Relaxed structures from a DFT study of CH3CH(CH3)CH(CH3)CH3 adsorbed on Ru(0001)

They can include metastable forms and reference structures, such as a clean host or a free molecule. Learned potentials proposed many of the starting structures, and made any amorphous part.

A slab (C6H14Ru64), relaxed in rev-vdW-DF2 with the first 32 atoms held:
84
Lattice="10.8425 0 0 -5.4212 9.3898 0 0 0 25" pbc="T T F"
Ru 0 1.565 6
Ru 2.711 1.565 6
Ru 5.421 1.565 6
Ru 8.132 1.565 6
Ru -1.355 3.912 6
Ru 1.355 3.912 6
Ru 4.066 3.912 6
Ru 6.777 3.912 6
Ru -2.711 6.26 6
Ru 0 6.26 6
Ru 2.711 6.26 6
Ru 5.421 6.26 6
Ru -4.066 8.607 6
Ru -1.355 8.607 6
Ru 1.355 8.607 6
Ru 4.066 8.607 6
Ru 1.355 0.783 8.138
Ru 4.066 0.783 8.138
Ru 6.777 0.783 8.138
Ru 9.487 0.783 8.138
Ru 0 3.13 8.138
Ru 2.711 3.13 8.138
Ru 5.421 3.13 8.138
Ru 8.132 3.13 8.138
Ru -1.355 5.477 8.138
Ru 1.355 5.477 8.138
Ru 4.066 5.477 8.138
Ru 6.777 5.477 8.138
Ru -2.711 7.825 8.138
Ru 0 7.825 8.138
Ru 2.711 7.825 8.138
Ru 5.421 7.825 8.138
Ru 0.007 1.561 10.274
Ru 2.716 1.56 10.268
Ru 5.429 1.561 10.272
Ru 8.138 1.561 10.27
Ru -1.349 3.908 10.27
Ru 1.362 3.908 10.271
Ru 4.074 3.906 10.269
Ru 6.784 3.908 10.274
Ru -2.703 6.255 10.268
Ru 0.006 6.256 10.267
Ru 2.716 6.258 10.27
Ru 5.429 6.257 10.269
Ru -4.06 8.605 10.268
Ru -1.348 8.604 10.267
Ru 1.362 8.604 10.268
Ru 4.074 8.604 10.271
Ru 1.368 0.775 12.331
Ru 4.062 0.781 12.332
Ru 6.764 0.776 12.338
Ru 9.496 0.768 12.34
Ru 0.017 3.135 12.338
Ru 2.72 3.126 12.332
Ru 5.415 3.133 12.331
Ru 8.125 3.14 12.342
Ru -1.355 5.49 12.328
Ru 1.361 5.484 12.329
Ru 4.069 5.476 12.333
Ru 6.778 5.481 12.333
Ru -2.708 7.824 12.334
Ru -0.002 7.816 12.33
Ru 2.713 7.809 12.327
Ru 5.427 7.819 12.333
H 9.371 0.912 14.51
H 8.28 2.983 14.537
H -0.02 2.95 14.733
H 6.835 0.941 14.769
H -0.78 4.465 15.309
H 2.189 8.809 15.304
C 7.523 0.495 15.523
C 8.886 1.172 15.504
C 8.789 2.71 15.514
C -0.689 3.387 15.51
H 7.027 0.604 16.501
H -0.001 0.947 16.469
H 6.86 2.921 16.536
H -0.168 3.262 16.472
H 7.87 4.381 16.545
H 4.41 8.877 16.485
C 9.809 0.584 16.57
C 7.895 3.283 16.614
H 9.453 0.833 17.583
H 8.279 3.02 17.613

A slab (C6H14Ru64), relaxed in rev-vdW-DF2 with the first 32 atoms held:
84
Lattice="10.8425 0 0 -5.4212 9.3898 0 0 0 25" pbc="T T F"
Ru 0 1.565 6
Ru 2.711 1.565 6
Ru 5.421 1.565 6
Ru 8.132 1.565 6
Ru -1.355 3.912 6
Ru 1.355 3.912 6
Ru 4.066 3.912 6
Ru 6.777 3.912 6
Ru -2.711 6.26 6
Ru 0 6.26 6
Ru 2.711 6.26 6
Ru 5.421 6.26 6
Ru -4.066 8.607 6
Ru -1.355 8.607 6
Ru 1.355 8.607 6
Ru 4.066 8.607 6
Ru 1.355 0.783 8.138
Ru 4.066 0.783 8.138
Ru 6.777 0.783 8.138
Ru 9.487 0.783 8.138
Ru 0 3.13 8.138
Ru 2.711 3.13 8.138
Ru 5.421 3.13 8.138
Ru 8.132 3.13 8.138
Ru -1.355 5.477 8.138
Ru 1.355 5.477 8.138
Ru 4.066 5.477 8.138
Ru 6.777 5.477 8.138
Ru -2.711 7.825 8.138
Ru 0 7.825 8.138
Ru 2.711 7.825 8.138
Ru 5.421 7.825 8.138
Ru 0.005 1.56 10.271
Ru 2.717 1.56 10.27
Ru 5.427 1.562 10.271
Ru 8.141 1.562 10.273
Ru -1.349 3.908 10.271
Ru 1.36 3.907 10.269
Ru 4.075 3.907 10.271
Ru 6.783 3.907 10.27
Ru -2.704 6.256 10.267
Ru 0.006 6.257 10.27
Ru 2.717 6.259 10.27
Ru 5.429 6.257 10.269
Ru -4.059 8.603 10.267
Ru -1.348 8.604 10.267
Ru 1.363 8.602 10.27
Ru 4.071 8.604 10.27
Ru 1.362 0.78 12.331
Ru 4.058 0.779 12.33
Ru 6.771 0.776 12.347
Ru 9.505 0.776 12.341
Ru 0.011 3.133 12.331
Ru 2.713 3.127 12.332
Ru 5.412 3.139 12.328
Ru 8.138 3.146 12.341
Ru -1.352 5.481 12.332
Ru 1.357 5.476 12.332
Ru 4.07 5.477 12.333
Ru 6.777 5.48 12.331
Ru -2.708 7.824 12.334
Ru -0.004 7.815 12.331
Ru 2.716 7.806 12.329
Ru 5.426 7.82 12.331
H 6.858 0.828 14.43
H 9.374 0.757 14.704
H 8.043 3.049 14.717
H 4.539 0.868 15.43
H 0.311 8.187 15.427
H 5.331 2.452 15.504
H 2.079 8.078 15.502
C 6.703 0.736 15.558
C 9.246 0.762 15.813
C 7.996 2.925 15.825
C 5.379 1.421 15.882
C 1.21 8.637 15.879
H 3.89 9.108 16.145
H -0.735 1.312 16.221
C 7.927 1.441 16.183
H -1.936 3.392 16.229
H 7.127 3.5 16.172
H 5.219 1.444 16.973
H 1.149 8.485 16.971
H 7.8 1.36 17.283

A slab (C6H14Ru64), relaxed in rev-vdW-DF2 with the first 32 atoms held:
84
Lattice="10.8425 0 0 -5.4212 9.3898 0 0 0 25" pbc="T T F"
Ru 0 1.565 6
Ru 2.711 1.565 6
Ru 5.421 1.565 6
Ru 8.132 1.565 6
Ru -1.355 3.912 6
Ru 1.355 3.912 6
Ru 4.066 3.912 6
Ru 6.777 3.912 6
Ru -2.711 6.26 6
Ru 0 6.26 6
Ru 2.711 6.26 6
Ru 5.421 6.26 6
Ru -4.066 8.607 6
Ru -1.355 8.607 6
Ru 1.355 8.607 6
Ru 4.066 8.607 6
Ru 1.355 0.783 8.138
Ru 4.066 0.783 8.138
Ru 6.777 0.783 8.138
Ru 9.487 0.783 8.138
Ru 0 3.13 8.138
Ru 2.711 3.13 8.138
Ru 5.421 3.13 8.138
Ru 8.132 3.13 8.138
Ru -1.355 5.477 8.138
Ru 1.355 5.477 8.138
Ru 4.066 5.477 8.138
Ru 6.777 5.477 8.138
Ru -2.711 7.825 8.138
Ru 0 7.825 8.138
Ru 2.711 7.825 8.138
Ru 5.421 7.825 8.138
Ru 0.008 1.562 10.267
Ru 2.717 1.562 10.271
Ru 5.429 1.562 10.269
Ru 8.139 1.561 10.267
Ru -1.348 3.907 10.268
Ru 1.362 3.909 10.274
Ru 4.073 3.908 10.271
Ru 6.782 3.908 10.272
Ru -2.705 6.254 10.27
Ru 0.007 6.255 10.271
Ru 2.718 6.256 10.27
Ru 5.428 6.255 10.273
Ru -4.06 8.604 10.269
Ru -1.347 8.605 10.269
Ru 1.363 8.603 10.267
Ru 4.073 8.602 10.268
Ru 1.355 0.777 12.333
Ru 4.069 0.767 12.327
Ru 6.783 0.774 12.33
Ru 9.49 0.782 12.334
Ru -0.007 3.122 12.331
Ru 2.708 3.115 12.34
Ru 5.438 3.124 12.338
Ru 8.142 3.129 12.332
Ru -1.359 5.473 12.332
Ru 1.344 5.481 12.337
Ru 4.078 5.489 12.342
Ru 6.789 5.481 12.332
Ru -2.708 7.823 12.333
Ru 0 7.831 12.329
Ru 2.716 7.837 12.328
Ru 5.426 7.829 12.333
H 2.848 3.262 14.532
H 3.924 5.341 14.527
H 5.387 3.313 14.75
H 1.386 5.292 14.752
H 4.634 1.79 15.312
H 2.14 6.816 15.312
C 4.715 2.868 15.519
C 3.345 3.533 15.516
C 3.429 5.073 15.514
C 2.06 5.738 15.52
H 2.433 1.848 16.528
H 5.226 2.992 16.488
H 1.41 3.299 16.519
H 5.37 5.31 16.506
H 1.55 5.614 16.489
H 4.346 6.76 16.518
C 2.447 2.946 16.604
C 4.333 5.663 16.596
H 2.82 3.207 17.608
H 3.966 5.403 17.603

A slab (C6H14Ru64), relaxed in rev-vdW-DF2 with the first 32 atoms held:
84
Lattice="10.8425 0 0 -5.4212 9.3898 0 0 0 25" pbc="T T F"
Ru 0 1.565 6
Ru 2.711 1.565 6
Ru 5.421 1.565 6
Ru 8.132 1.565 6
Ru -1.355 3.912 6
Ru 1.355 3.912 6
Ru 4.066 3.912 6
Ru 6.777 3.912 6
Ru -2.711 6.26 6
Ru 0 6.26 6
Ru 2.711 6.26 6
Ru 5.421 6.26 6
Ru -4.066 8.607 6
Ru -1.355 8.607 6
Ru 1.355 8.607 6
Ru 4.066 8.607 6
Ru 1.355 0.783 8.138
Ru 4.066 0.783 8.138
Ru 6.777 0.783 8.138
Ru 9.487 0.783 8.138
Ru 0 3.13 8.138
Ru 2.711 3.13 8.138
Ru 5.421 3.13 8.138
Ru 8.132 3.13 8.138
Ru -1.355 5.477 8.138
Ru 1.355 5.477 8.138
Ru 4.066 5.477 8.138
Ru 6.777 5.477 8.138
Ru -2.711 7.825 8.138
Ru 0 7.825 8.138
Ru 2.711 7.825 8.138
Ru 5.421 7.825 8.138
Ru 0.007 1.562 10.271
Ru 2.718 1.559 10.271
Ru 5.426 1.561 10.267
Ru 8.14 1.561 10.268
Ru -1.348 3.908 10.274
Ru 1.36 3.91 10.271
Ru 4.074 3.909 10.273
Ru 6.782 3.907 10.271
Ru -2.703 6.257 10.269
Ru 0.008 6.255 10.268
Ru 2.717 6.255 10.266
Ru 5.427 6.256 10.271
Ru -4.059 8.605 10.274
Ru -1.349 8.606 10.268
Ru 1.362 8.604 10.268
Ru 4.073 8.605 10.267
Ru 1.355 0.763 12.342
Ru 4.079 0.769 12.328
Ru 6.779 0.782 12.332
Ru 9.482 0.776 12.331
Ru -0.013 3.135 12.341
Ru 2.72 3.132 12.347
Ru 5.435 3.128 12.331
Ru 8.129 3.125 12.331
Ru -1.353 5.481 12.331
Ru 1.354 5.492 12.327
Ru 4.074 5.486 12.331
Ru 6.779 5.476 12.333
Ru -2.704 7.82 12.331
Ru 0.002 7.823 12.333
Ru 2.713 7.824 12.332
Ru 5.419 7.82 12.332
H 2.619 3.074 14.423
H 1.424 0.857 14.714
H 0.103 3.153 14.714
H 4.945 3.029 15.413
H 3.756 5.101 15.415
H 4.15 1.446 15.486
H 1.989 5.215 15.495
C 2.781 3.165 15.55
C 1.484 0.979 15.822
C 0.239 3.146 15.821
C 4.106 2.477 15.866
C 2.858 4.654 15.871
H 2.354 0.401 16.159
H 0.576 0.513 16.233
C 1.559 2.463 16.181
H -0.621 2.598 16.235
H 0.18 4.19 16.156
H 4.271 2.45 16.957
H 2.922 4.807 16.962
H 1.694 2.541 17.281

A slab (C6H14Ru64), relaxed in rev-vdW-DF2 with the first 32 atoms held:
84
Lattice="10.8425 0 0 -5.4212 9.3898 0 0 0 25" pbc="T T F"
Ru 0 1.565 6
Ru 2.711 1.565 6
Ru 5.421 1.565 6
Ru 8.132 1.565 6
Ru -1.355 3.912 6
Ru 1.355 3.912 6
Ru 4.066 3.912 6
Ru 6.777 3.912 6
Ru -2.711 6.26 6
Ru 0 6.26 6
Ru 2.711 6.26 6
Ru 5.421 6.26 6
Ru -4.066 8.607 6
Ru -1.355 8.607 6
Ru 1.355 8.607 6
Ru 4.066 8.607 6
Ru 1.355 0.783 8.138
Ru 4.066 0.783 8.138
Ru 6.777 0.783 8.138
Ru 9.487 0.783 8.138
Ru 0 3.13 8.138
Ru 2.711 3.13 8.138
Ru 5.421 3.13 8.138
Ru 8.132 3.13 8.138
Ru -1.355 5.477 8.138
Ru 1.355 5.477 8.138
Ru 4.066 5.477 8.138
Ru 6.777 5.477 8.138
Ru -2.711 7.825 8.138
Ru 0 7.825 8.138
Ru 2.711 7.825 8.138
Ru 5.421 7.825 8.138
Ru 0.007 1.561 10.266
Ru 2.717 1.561 10.27
Ru 5.428 1.563 10.271
Ru 8.138 1.562 10.268
Ru -1.349 3.907 10.269
Ru 1.362 3.909 10.272
Ru 4.073 3.908 10.271
Ru 6.782 3.908 10.273
Ru -2.705 6.255 10.27
Ru 0.009 6.254 10.27
Ru 2.716 6.256 10.272
Ru 5.428 6.256 10.27
Ru -4.06 8.603 10.268
Ru -1.35 8.605 10.269
Ru 1.364 8.604 10.269
Ru 4.073 8.602 10.268
Ru 1.351 0.772 12.33
Ru 4.07 0.767 12.327
Ru 6.781 0.778 12.334
Ru 9.491 0.781 12.335
Ru -0.006 3.129 12.331
Ru 2.7 3.121 12.343
Ru 5.433 3.117 12.34
Ru 8.14 3.125 12.332
Ru -1.349 5.473 12.332
Ru 1.345 5.484 12.33
Ru 4.064 5.489 12.342
Ru 6.793 5.48 12.334
Ru -2.706 7.829 12.33
Ru 0.003 7.824 12.333
Ru 2.711 7.829 12.332
Ru 5.424 7.837 12.328
H 4.16 5.374 14.466
H 5.232 3.299 14.616
H 2.677 3.361 14.626
H 6.666 5.343 14.901
H 3.384 1.843 15.273
H 5.867 6.873 15.357
C 3.291 2.925 15.453
C 4.656 3.593 15.544
C 4.571 5.131 15.5
C 5.935 5.801 15.6
H 2.549 5.39 16.31
H 2.697 3.07 16.37
H 3.566 6.843 16.369
C 3.574 5.748 16.48
H 6.355 5.71 16.614
H 5.474 1.939 16.684
C 5.453 3.038 16.727
H 6.492 3.392 16.725
H 3.852 5.519 17.522
H 4.991 3.326 17.685
